Relaxed structures: NbNi2

Shear strain was applied to NbNi2 between [001] and [100]. The strain is the decrease of the right angle between them, in hundredths of a radian. Indices refer to the conventional cell of the ordered crystal (Immm). On the cubic axes of the simpler crystal in which Ni and Nb aren't told apart, [001] is of the type <110> and [100] is of the type <110>. Only the atoms relaxed in the strained cells.

NbNi2 (Immm), relaxed in SOGGA (VASP):
{"group": "Immm", "cell": {"a": 2.708, "b": 3.54, "c": 7.824}, "sites": [["Nb", "2a", 0, 0, 0], ["Ni", "4i", 0, 0, 0.3281]]}

NbNi2 (Immm), relaxed in r2SCAN+rVV10 (our DFT code):
{"group": "Immm", "cell": {"a": 2.737, "b": 3.54, "c": 7.862}, "sites": [["Nb", "2a", 0, 0, 0], ["Ni", "4i", 0, 0, 0.3279]]}

NbNi2 (Immm), +1.2% shear strain between [001] and [100], relaxed in r2SCAN (our DFT code):
{"group": "C2/m", "cell": {"a": 8.319, "b": 3.541, "c": 2.755, "beta": 108.65}, "sites": [["Nb", "2a", 0, 0, 0], ["Ni", "4i", 0.1718, 0.5, 0.6709]]}

NbNi2 (Immm), +1.2% shear strain between [001] and [100], relaxed in PBEsol (our DFT code):
{"group": "C2/m", "cell": {"a": 8.269, "b": 3.556, "c": 2.716, "beta": 108.49}, "sites": [["Nb", "2a", 0, 0, 0], ["Ni", "4i", 0.1718, 0.5, 0.6708]]}

NbNi2 (Immm), +1.2% shear strain between [001] and [100], relaxed in SOGGA (VASP):
{"group": "C2/m", "cell": {"a": 8.248, "b": 3.54, "c": 2.708, "beta": 108.48}, "sites": [["Nb", "2a", 0, 0, 0], ["Ni", "4i", 0.1719, 0.5, 0.6709]]}

NbNi2 (Immm), +1.2% shear strain between [001] and [100], relaxed in r2SCAN+rVV10 (our DFT code):
{"group": "C2/m", "cell": {"a": 8.294, "b": 3.54, "c": 2.737, "beta": 108.58}, "sites": [["Nb", "2a", 0, 0, 0], ["Ni", "4i", 0.1721, 0.5, 0.6711]]}

NbNi2 (Immm), +2.4% shear strain between [001] and [100], relaxed in r2SCAN (our DFT code):
{"group": "C2/m", "cell": {"a": 8.288, "b": 3.541, "c": 2.755, "beta": 108.03}, "sites": [["Nb", "2a", 0, 0, 0], ["Ni", "4i", 0.1718, 0.5, 0.6699]]}

NbNi2 (Immm), +2.4% shear strain between [001] and [100], relaxed in PBEsol (our DFT code):
{"group": "C2/m", "cell": {"a": 8.238, "b": 3.556, "c": 2.716, "beta": 107.87}, "sites": [["Nb", "2a", 0, 0, 0], ["Ni", "4i", 0.1718, 0.5, 0.6698]]}

NbNi2 (Immm), +2.4% shear strain between [001] and [100], relaxed in SOGGA (VASP):
{"group": "C2/m", "cell": {"a": 8.218, "b": 3.54, "c": 2.708, "beta": 107.86}, "sites": [["Nb", "2a", 0, 0, 0], ["Ni", "4i", 0.1719, 0.5, 0.6699]]}

NbNi2 (Immm), +2.4% shear strain between [001] and [100], relaxed in r2SCAN+rVV10 (our DFT code):
{"group": "C2/m", "cell": {"a": 8.263, "b": 3.54, "c": 2.737, "beta": 107.96}, "sites": [["Nb", "2a", 0, 0, 0], ["Ni", "4i", 0.1721, 0.5, 0.6702]]}

NbNi2 (Immm), +3.6% shear strain between [001] and [100], relaxed in r2SCAN (our DFT code):
{"group": "C2/m", "cell": {"a": 8.257, "b": 3.541, "c": 2.755, "beta": 107.41}, "sites": [["Nb", "2a", 0, 0, 0], ["Ni", "4i", 0.1718, 0.5, 0.669]]}

NbNi2 (Immm), +3.6% shear strain between [001] and [100], relaxed in PBEsol (our DFT code):
{"group": "C2/m", "cell": {"a": 8.208, "b": 3.556, "c": 2.717, "beta": 107.25}, "sites": [["Nb", "2a", 0, 0, 0], ["Ni", "4i", 0.1719, 0.5, 0.6688]]}

NbNi2 (Immm), +3.6% shear strain between [001] and [100], relaxed in SOGGA (VASP):
{"group": "C2/m", "cell": {"a": 8.188, "b": 3.54, "c": 2.709, "beta": 107.24}, "sites": [["Nb", "2a", 0, 0, 0], ["Ni", "4i", 0.172, 0.5, 0.6688]]}

NbNi2 (Immm), +3.6% shear strain between [001] and [100], relaxed in r2SCAN+rVV10 (our DFT code):
{"group": "C2/m", "cell": {"a": 8.232, "b": 3.54, "c": 2.737, "beta": 107.34}, "sites": [["Nb", "2a", 0, 0, 0], ["Ni", "4i", 0.1721, 0.5, 0.6692]]}
